Relaxed point defects in BiPr7O8I8 (P4mm)

Each is one defect in a periodic cell, named by the atoms that it adds and removes. Nearby atoms may have rearranged, and its site needn't be the most stable one. Unless it was free, the lattice is the bulk crystal's, which may come from another functional.

Bi in place of one O atom (Bi3I16O15Pr14, charge +5), loosely relaxed in r2SCAN+rVV10:
48
Lattice="-8.183 -8.183 0 8.183 -8.183 0 0 -8.183 9.2128" pbc="T T T"
O -1.951 -8.181 0.011
Bi -0.126 -16.361 0.565
Pr -4.073 -12.27 1.111
Pr 4.108 -12.274 1.111
Pr 0.053 -12.224 1.09
Bi 0.092 -8.181 1.092
Pr 4.068 -8.181 1.14
Pr 0.052 -4.137 1.095
Pr -3.831 -8.182 1.329
I -2.003 -14.314 3.047
I -1.99 -10.306 3.027
I 2.147 -10.3 3.001
I -1.993 -6.059 3.031
I 2.152 -6.063 3
I 2.174 -14.256 3.115
I -6.007 -10.301 3.128
I 6.173 -10.238 3.057
Bi 0.137 -16.374 3.646
I -4.025 -12.262 6.01
I 4.153 -12.274 6.008
I 0.011 -20.343 6.055
I -4.043 -16.362 6.123
I 4.106 -16.365 6.05
I 0.011 -12.382 6.055
I 0.172 -8.178 6.199
I 0.002 -16.362 6.464
Pr -6.033 -14.098 7.709
Pr 2.147 -10.446 7.71
Pr 6.104 -14.224 7.821
Pr -2.077 -10.319 7.824
Pr -2.076 -18.415 8.025
Pr 2.132 -18.412 7.962
Pr -2.075 -14.311 8.028
Pr 2.133 -14.313 7.963
O 0.112 -22.523 8.971
O 6.133 -16.363 9.031
O 0.112 -10.2 8.977
O -2.019 -20.459 9.142
O 2.091 -20.45 9.102
O 4.159 -18.406 9.139
O 0.037 -18.347 9.144
O 0.037 -14.379 9.146
O 4.159 -14.321 9.139
O -2.019 -12.266 9.145
O 2.09 -12.276 9.105
O -4.203 -18.281 9.183
O 2.048 -16.363 9.151
O -4.202 -14.447 9.182

Bi in place of one O atom (Bi3I16O15Pr14, charge -1), loosely relaxed in r2SCAN+rVV10:
48
Lattice="-8.183 -8.183 0 8.183 -8.183 0 0 -8.183 9.2128" pbc="T T T"
Bi 0.485 -16.484 0.984
Bi 0.056 -8.152 1.005
Pr -4.04 -12.335 1.09
Pr -0.002 -12.217 1.125
Pr 4.076 -12.217 1.141
Pr 0.038 -4.042 1.134
Pr 4.127 -8.196 1.174
Pr -3.862 -8.033 1.207
Bi -5.786 -10.088 2.344
I 2.09 -14.265 2.942
I -2.094 -14.239 2.955
I 6.046 -10.301 3.026
I -1.972 -10.203 2.99
I 2.053 -10.229 2.996
I -2.017 -6.08 3.013
I 2.071 -6.023 3.02
I 1.386 -18.57 4.823
I 4.135 -16.295 6.077
I -0.269 -15.989 6.111
I -4.007 -12.338 6.131
I 4.04 -12.259 6.085
I -0.018 -12.215 6.065
I 0.047 -8.208 6.129
I -0.389 -20.859 6.16
I -4.183 -16.332 6.177
Pr 2.084 -18.371 7.927
Pr 2.047 -14.308 7.924
Pr 2.059 -10.3 7.876
Pr -2.081 -18.39 7.954
Pr -6.202 -14.208 7.951
Pr -2.055 -14.216 7.988
Pr -2.055 -10.189 7.966
Pr 6.151 -14.408 8.101
O 0.028 -10.265 9.032
O 0.038 -22.342 9.134
O -2.046 -20.392 9.145
O 2.044 -20.378 9.106
O 4.055 -18.391 9.142
O 0.004 -18.327 9.075
O 2.012 -16.35 9.128
O 6.059 -16.429 9.133
O -1.94 -16.323 9.129
O -4.148 -14.305 9.147
O 2.066 -12.293 9.058
O -4.123 -18.299 9.156
O 4.049 -14.357 9.159
O 0.023 -14.314 9.178
O -2.044 -12.227 9.188

Bi in place of one O atom (Bi3I16O15Pr14, charge -3), loosely relaxed in r2SCAN+rVV10:
48
Lattice="-8.183 -8.183 0 8.183 -8.183 0 0 -8.183 9.2128" pbc="T T T"
O 0.04 -1.982 0.014
O -2.068 -12.268 0.109
O -6.188 -8.23 0.058
O 6.23 -8.182 0.054
O -1.958 -8.142 0.099
O 0.037 -6.153 0.073
O -4.033 -6.094 0.131
O -1.988 -4.085 0.115
O 0.047 -14.45 0.152
O 4.173 -10.26 0.17
O 0.036 -10.033 0.228
O 2.001 -8.099 0.159
Pr 0.114 -4.046 1.122
Bi 0.014 -16.372 1.204
Pr -4.043 -12.273 1.233
Pr 0.058 -12.258 1.216
Pr -4.108 -8.235 1.176
Pr 4.135 -8.128 1.226
Bi -0.002 -8.114 1.278
Pr 4.188 -12.287 1.439
I -1.979 -14.23 3.089
I 1.936 -14.242 3.079
I -2.012 -10.371 3.12
I 2.023 -10.269 3.104
I -5.954 -10.189 3.095
I 2.395 -6.208 3.123
I 5.848 -9.826 3.215
I -2.642 -6.726 3.337
I -0.473 -4.379 3.978
I 4.127 -12.284 6.146
I 0.009 -16.281 6.209
I 0.034 -12.264 6.244
I 0 -8.211 6.167
I 4.056 -16.447 6.342
I -4.062 -16.321 6.295
I -3.977 -12.277 6.285
Bi 0.24 -20.386 6.937
Pr 2.098 -10.214 8.019
Pr -1.932 -18.419 8.116
Pr -6.072 -14.309 8.136
Pr -2.031 -14.297 8.137
Pr 2.094 -14.333 8.068
Pr 6.24 -14.27 8.077
Pr -2.044 -10.236 8.127
Pr 2.112 -18.38 8.227
O -4.07 -18.428 9.194
O 4.128 -14.304 9.206
O 2.132 -12.267 9.169

Bi in place of one O atom (Bi3I16O15Pr14, charge +2, atomic moments summing to 0.7 μB), loosely relaxed in r2SCAN+rVV10:
48
Lattice="-8.183 -8.183 0 8.183 -8.183 0 0 -8.183 9.2128" pbc="T T T"
O 2.063 -8.202 0.018
O -2 -8.202 0.053
Bi -7.764 -8.202 0.346
Pr -4.075 -12.29 1.128
Pr 4.108 -12.296 1.127
Pr 0.037 -12.241 1.15
Bi 0.067 -8.201 1.118
Pr 4.172 -8.202 1.142
Pr 0.038 -4.163 1.15
Pr -3.983 -8.204 1.259
I -2.057 -10.279 3.049
I 2.135 -10.299 3.032
I -2.062 -6.116 3.048
I 2.127 -6.111 3.031
I -2.098 -14.254 3.134
I 6.077 -10.346 3.141
Bi 0.025 -16.386 3.23
I 2.172 -14.217 3.168
I -6.017 -10.359 3.165
I 0.06 -8.201 6.011
I 0.012 -20.375 6.08
I 4.077 -16.386 6.098
I 0.015 -12.395 6.077
I -4.029 -12.266 6.103
I 4.156 -12.321 6.102
I -4.084 -16.387 6.163
I -0.005 -16.385 6.426
Pr -6.085 -14.135 7.789
Pr 2.098 -10.452 7.789
Pr -2.057 -18.425 8.05
Pr 2.111 -18.406 8.009
Pr 2.112 -14.365 8.009
Pr 6.16 -14.322 7.951
Pr -2.022 -10.265 7.951
Pr -2.059 -14.345 8.05
O 0.092 -22.354 9.033
O 6.13 -16.385 9.047
O 0.092 -10.415 9.032
O 2.09 -20.439 9.148
O 2.091 -12.332 9.147
O -2.027 -20.45 9.194
O -4.177 -18.354 9.176
O 0.03 -18.369 9.21
O 4.144 -18.431 9.181
O -4.177 -14.417 9.179
O 0.03 -14.4 9.208
O 4.145 -14.339 9.181
O -2.028 -12.319 9.194

Bi in place of one O atom (Bi3I16O15Pr14, charge +4, atomic moments summing to 0.7 μB), loosely relaxed in r2SCAN+rVV10:
48
Lattice="-8.183 -8.183 0 8.183 -8.183 0 0 -8.183 9.2128" pbc="T T T"
O -1.97 -8.202 0.031
O 2.079 -8.202 0.004
Bi 0.196 -16.385 0.432
Pr -4.08 -12.281 1.135
Pr 4.103 -12.305 1.135
Pr 0.041 -12.226 1.128
Bi 0.087 -8.203 1.111
Pr 0.041 -4.178 1.128
Pr 4.142 -8.202 1.178
Pr -3.885 -8.202 1.304
I 2.126 -10.31 3.022
I 2.123 -6.095 3.021
I 2.106 -14.321 3.083
I -6.078 -10.264 3.084
I -2.035 -10.29 3.052
I -2.039 -6.112 3.05
I -2.123 -14.231 3.185
I 6.06 -10.361 3.185
Bi -0.111 -16.386 3.448
I 0.006 -20.362 6.071
I 4.134 -16.384 6.111
I 0.009 -12.41 6.071
I -4.047 -12.254 6.065
I 4.135 -12.332 6.065
I 0.132 -8.202 6.148
I -4.078 -16.386 6.155
I 0.024 -16.385 6.409
Pr -6.066 -14.105 7.754
Pr 2.117 -10.482 7.754
Pr 6.146 -14.262 7.905
Pr -2.037 -10.325 7.905
Pr -2.068 -18.424 8.033
Pr 2.141 -18.409 8.001
Pr 2.141 -14.361 8.001
Pr -2.068 -14.345 8.034
O 0.084 -22.423 9.018
O 0.084 -10.347 9.017
O 2.095 -20.442 9.135
O 6.307 -16.385 9.126
O 2.095 -12.328 9.134
O -2.033 -20.449 9.18
O 0.038 -18.357 9.168
O 4.183 -18.408 9.19
O -4.203 -18.318 9.183
O -4.203 -14.452 9.183
O 0.038 -14.413 9.169
O 4.183 -14.361 9.19
O -2.033 -12.321 9.181

Bi in place of one O atom (Bi3I16O15Pr14, charge -2, atomic moments summing to 0.6 μB), loosely relaxed in r2SCAN+rVV10:
48
Lattice="-8.183 -8.183 0 8.183 -8.183 0 0 -8.183 9.2128" pbc="T T T"
O 4.12 -10.203 0.037
O -2.042 -4.052 0.007
Bi 0.526 -16.477 0.993
Pr -4.045 -12.232 1.045
Bi 0.018 -8.149 1.004
Pr 0.001 -12.212 1.103
Pr -3.937 -8.146 1.094
Pr 4.084 -12.258 1.165
Pr 4.149 -8.151 1.222
Pr 0.042 -4.043 1.157
Bi -5.926 -10.116 2.465
I -2.102 -14.184 2.934
I 2.066 -14.235 2.941
I -2.1 -6.178 2.912
I -2.002 -10.207 2.962
I 2.05 -10.227 2.995
I 2.079 -6.023 3.03
I 6.062 -10.313 3.074
I 1.384 -18.616 5.179
I 7.636 -12.91 5.914
I -0.305 -15.837 6.016
I -4.181 -16.318 6.119
I 4.189 -16.263 6.122
I -3.92 -12.336 6.141
I 3.963 -12.265 6.061
I -0.008 -12.169 6.095
I 0.077 -8.307 6.144
Pr -1.998 -18.408 7.82
Pr 2.052 -14.296 7.943
Pr -6.206 -14.178 7.879
Pr 2.064 -10.278 7.905
Pr -2.062 -14.221 8.014
Pr -2.043 -10.181 8.015
Pr 2.157 -18.333 8.054
Pr 6.144 -14.397 8.124
O -4.009 -18.324 8.972
O 0.058 -22.305 9.078
O -2.017 -20.369 9.096
O 2.066 -20.383 9.121
O 0.021 -18.323 9.062
O -1.928 -16.357 9.074
O -4.176 -14.324 9.12
O 2.053 -12.294 9.071
O 0.02 -10.257 9.067
O 6.052 -16.409 9.164
O 2.028 -16.304 9.192
O 0.022 -14.322 9.188
O 4.047 -14.316 9.187

Bi in place of one I atom (Bi3I15O16Pr14, charge +2), loosely relaxed in r2SCAN+rVV10:
48
Lattice="-8.183 -8.183 0 8.183 -8.183 0 0 -8.183 9.2128" pbc="T T T"
O 1.997 -12.274 0.012
O 4.077 -10.19 0.015
O -4.105 -6.176 0.016
O -2.016 -4.091 0.02
O -0.002 -14.371 0.053
O -0.002 -10.178 0.052
O -6.202 -8.17 0.054
O -2.012 -8.171 0.054
O 1.98 -8.196 0.054
O 6.171 -8.195 0.054
O -0.024 -6.186 0.056
O -0.024 -1.996 0.056
Bi -0.013 -16.363 1.131
Pr 4.075 -12.274 1.14
Bi -0.012 -8.187 1.13
Pr -4.105 -12.274 1.192
Pr -0.045 -12.274 1.217
Pr -4.108 -8.213 1.222
Pr 4.075 -8.153 1.222
Pr 0.018 -4.091 1.224
I -2.087 -14.292 3.066
I -6.116 -10.268 3.066
I -2.088 -10.255 3.07
I 2.068 -6.099 3.068
I 2.021 -14.326 3.199
I 2.021 -10.225 3.197
I 6.136 -10.211 3.228
I -2.044 -6.149 3.23
Bi 4.107 -12.272 4.422
I -0.084 -20.457 6.171
I -4.118 -16.442 6.166
I -0.018 -16.362 6.165
I 4.065 -16.288 6.166
I -4.104 -12.276 6.177
I 0.068 -12.275 6.173
I -0.017 -8.188 6.166
Pr 2.035 -18.414 8.025
Pr -6.147 -14.317 8.026
Pr -2.062 -14.317 8.033
Pr -2.062 -10.231 8.033
Pr -2.03 -18.379 8.054
Pr 1.999 -14.351 8.057
Pr 6.152 -14.353 8.055
Pr 1.999 -10.197 8.056
O -2.054 -20.457 9.165
O -4.106 -18.405 9.167
O 4.077 -14.327 9.167
O 2.027 -12.274 9.165

Bi in place of one I atom (Bi3I15O16Pr14, charge +4), relaxed in r2SCAN+rVV10:
48
Lattice="-8.183 -8.183 0 8.183 -8.183 0 0 -8.183 9.2128" pbc="T T T"
O -2.041 -12.314 0.049
O -0.01 -10.177 0.009
O 1.975 -8.188 0.009
O -0.009 -6.201 0.004
O -2.042 -4.063 0.05
O 2.03 -12.314 0.057
O -4.129 -10.227 0.051
O 4.117 -10.222 0.054
O 4.117 -6.155 0.051
O -4.129 -6.15 0.053
O 2.03 -4.064 0.052
Bi -0.01 -16.371 0.885
Bi -0.009 -8.188 1.135
Pr -4.095 -12.282 1.209
Pr 4.088 -12.277 1.212
Pr -0.009 -12.248 1.224
Pr -4.063 -8.189 1.216
Pr 4.049 -8.188 1.226
Pr -0.008 -4.129 1.221
I -2.124 -10.305 3.109
I 2.115 -10.325 3.109
I -2.129 -6.072 3.104
I 2.109 -6.048 3.115
I 1.996 -14.374 3.239
I -6.178 -10.186 3.229
I -2.006 -14.384 3.263
I 6.174 -10.175 3.264
Bi 0.022 -16.378 4.312
I -0.004 -20.233 6.149
I 3.842 -16.372 6.148
I -0.007 -12.5 6.149
I -0.016 -8.186 6.112
I -3.899 -16.37 6.157
I -4.101 -12.279 6.18
I 4.084 -12.284 6.178
Pr -6.117 -14.301 7.983
Pr 6.107 -14.3 7.981
Pr -2.077 -10.259 7.982
Pr 2.066 -10.258 7.982
Pr -2.102 -18.467 8.101
Pr 2.086 -18.47 8.112
Pr -2.103 -14.275 8.101
Pr 2.088 -14.273 8.107
O -0.01 -22.528 9.183
O -6.168 -16.371 9.182
O -1.991 -16.371 9.21
O 6.144 -16.37 9.178
O -0.01 -10.213 9.182

Bi in place of one I atom (Bi3I15O16Pr14, charge -2), relaxed in r2SCAN+rVV10:
48
Lattice="-8.183 -8.183 0 8.183 -8.183 0 0 -8.183 9.2128" pbc="T T T"
O -0.005 -14.386 0.021
O -6.205 -8.188 0.024
O 6.192 -8.188 0.02
O -0.006 -1.989 0.023
Bi -0.013 -8.189 0.627
Bi -0.007 -16.371 1.118
Pr -4.096 -12.28 1.175
Pr -0.009 -12.308 1.221
Pr 4.083 -12.278 1.177
Pr -4.128 -8.189 1.228
Pr 4.111 -8.186 1.215
Pr -0.007 -4.067 1.222
I -2.079 -10.255 3.029
I 2.071 -10.262 3.018
I -2.071 -6.112 3.019
I 2.059 -6.118 3.029
I -2.06 -14.312 3.093
I 2.053 -14.305 3.097
I -6.121 -10.262 3.094
I 6.113 -10.246 3.099
I -0.018 -20.564 6.133
I -4.194 -16.371 6.135
I 4.176 -16.367 6.129
I -4.1 -12.283 6.134
I 4.085 -12.274 6.144
I -0.012 -12.186 6.13
I -0.007 -8.185 6.121
Bi -0.012 -16.381 6.418
Pr -2.058 -18.421 7.984
Pr 2.045 -18.423 7.986
Pr -6.141 -14.325 8.026
Pr -2.059 -14.319 7.986
Pr 2.043 -14.319 7.988
Pr 6.131 -14.327 8.024
Pr -2.052 -10.234 8.027
Pr 2.039 -10.234 8.027
O -2.044 -20.498 9.201
O 2.032 -20.496 9.207
O -0.007 -18.578 9.192
O -4.133 -18.411 9.205
O 4.118 -18.41 9.207
O -2.219 -16.371 9.192
O 2.193 -16.372 9.192
O -4.133 -14.331 9.21
O 4.119 -14.331 9.203
O -0.008 -14.164 9.195
O -2.045 -12.244 9.208
O 2.034 -12.246 9.207

Bi in place of one I atom (Bi3I15O16Pr14, charge +3, atomic moments summing to 0.6 μB), relaxed in r2SCAN+rVV10:
48
Lattice="-8.183 -8.183 0 8.183 -8.183 0 0 -8.183 9.2128" pbc="T T T"
O -4.12 -10.23 0.049
O -2.046 -12.304 0.051
O 2.036 -12.304 0.053
O 4.108 -10.228 0.054
O -4.12 -6.147 0.051
O 4.108 -6.148 0.052
O -2.046 -4.073 0.053
O 2.035 -4.073 0.051
Bi -0.004 -16.372 0.926
Bi -0.007 -8.189 1.107
Pr -4.098 -12.278 1.229
Pr 4.085 -12.281 1.231
Pr -0.007 -12.248 1.223
Pr -4.066 -8.19 1.217
Pr 4.05 -8.188 1.225
Pr -0.006 -4.129 1.223
I -2.094 -10.261 3.089
I 2.082 -10.289 3.089
I -2.094 -6.11 3.086
I 2.082 -6.094 3.088
I 2.039 -14.325 3.241
I -6.144 -10.236 3.241
I -2.062 -14.323 3.261
I 6.124 -10.227 3.262
Bi -0.008 -16.369 4.281
I -0.01 -8.187 6.141
I -0.011 -20.313 6.164
I -3.953 -16.371 6.17
I 3.926 -16.371 6.163
I -0.009 -12.426 6.165
I -4.103 -12.279 6.185
I 4.08 -12.28 6.185
Pr -6.122 -14.305 7.999
Pr 6.111 -14.306 8.003
Pr -2.072 -10.254 8.004
Pr 2.059 -10.254 7.998
Pr -2.101 -18.467 8.083
Pr 2.091 -18.47 8.087
Pr -2.102 -14.275 8.083
Pr 2.09 -14.273 8.086
O -0.006 -22.521 9.2
O -0.006 -18.363 9.192
O -6.158 -16.372 9.194
O -1.996 -16.372 9.187
O 1.982 -16.372 9.192
O 6.14 -16.372 9.203
O -0.006 -14.38 9.192
O -0.007 -10.222 9.2

Bi in place of one I atom (Bi3I15O16Pr14, charge +1, atomic moments summing to 0.7 μB), loosely relaxed in r2SCAN+rVV10:
48
Lattice="-8.183 -8.183 0 8.183 -8.183 0 0 -8.183 9.2128" pbc="T T T"
O -0.007 -14.36 0.016
O -0.005 -10.178 0.023
O -6.197 -8.173 0.027
O -2.022 -8.169 0.041
O 1.981 -8.19 0.022
O 6.163 -8.187 0.012
O -4.098 -6.161 0.004
O -0.025 -6.176 0.045
O -2.033 -4.098 0.004
O -0.021 -2 0.028
Bi -0.025 -16.352 1.123
Bi 0.002 -8.198 1.124
Pr -4.107 -12.273 1.187
Pr -0.023 -12.275 1.209
Pr 4.073 -12.268 1.18
Pr -4.114 -8.194 1.222
Pr 4.079 -8.171 1.208
Pr -0.002 -4.082 1.221
I -2.096 -14.289 3.051
I 2.019 -14.301 3.056
I -6.117 -10.267 3.059
I -2.087 -10.242 3.062
I 2.039 -10.242 3.064
I 6.11 -10.212 3.062
I 2.052 -6.098 3.057
I -2.133 -6.058 3.219
Bi 4.158 -12.375 5.357
I -4.123 -16.489 6.133
I -0.025 -16.353 6.145
I 4.063 -16.339 6.15
I 0.094 -12.262 6.146
I -0.019 -8.176 6.144
I -0.038 -20.442 6.161
I -4.082 -12.3 6.15
Pr -2.044 -18.393 8.046
Pr 2.041 -18.419 8.019
Pr -6.143 -14.316 8.029
Pr -2.057 -14.32 8.036
Pr 2.014 -14.334 8.042
Pr 6.138 -14.329 8.035
Pr -2.06 -10.233 8.03
Pr 2.007 -10.201 8.058
O -2.049 -20.452 9.18
O 2.016 -20.458 9.203
O -4.108 -18.398 9.185
O 4.08 -18.393 9.202
O 4.073 -14.327 9.177
O 2.021 -12.272 9.18

Bi in place of one I atom (Bi3I15O16Pr14, charge -1, atomic moments summing to 0.6 μB), loosely relaxed in r2SCAN+rVV10:
48
Lattice="-8.183 -8.183 0 8.183 -8.183 0 0 -8.183 9.2128" pbc="T T T"
O -0.007 -14.367 0.004
O -0.005 -10.195 0.043
O -6.204 -8.188 0.007
O 6.185 -8.188 0.003
O -0.005 -6.181 0.044
O -0.006 -2.009 0.004
O -2.046 -8.189 0.077
O 2.029 -8.189 0.073
Bi -0.009 -16.372 1.106
Pr -4.1 -12.279 1.145
Pr 4.084 -12.279 1.143
Bi -0.007 -8.189 1.102
Pr -0.006 -12.274 1.194
Pr -4.123 -8.188 1.22
Pr 4.105 -8.189 1.216
Pr -0.007 -4.102 1.194
I -2.096 -14.278 3.021
I 2.085 -14.271 3.025
I -6.09 -10.292 3.022
I 6.089 -10.277 3.037
I -2.085 -10.266 3.069
I 2.071 -10.272 3.063
I -2.082 -6.104 3.062
I 2.073 -6.104 3.056
Bi -0.012 -16.371 5.984
I -0.014 -20.442 6.141
I -4.097 -12.282 6.148
I -0.015 -12.303 6.15
I 4.084 -12.282 6.146
I -0.008 -8.186 6.115
I -4.182 -16.367 6.156
I 4.162 -16.372 6.156
Pr -2.035 -18.358 8.004
Pr 2.02 -18.357 7.998
Pr -2.035 -14.387 8.003
Pr 2.021 -14.386 7.998
Pr -6.141 -14.316 8.017
Pr 6.128 -14.314 8.021
Pr -2.054 -10.244 8.021
Pr 2.041 -10.243 8.017
O -2.026 -20.455 9.184
O 2.015 -20.455 9.182
O -4.115 -18.385 9.193
O 4.095 -18.39 9.194
O -4.114 -14.358 9.192
O 4.095 -14.352 9.196
O -2.026 -12.289 9.181
O 2.015 -12.288 9.183
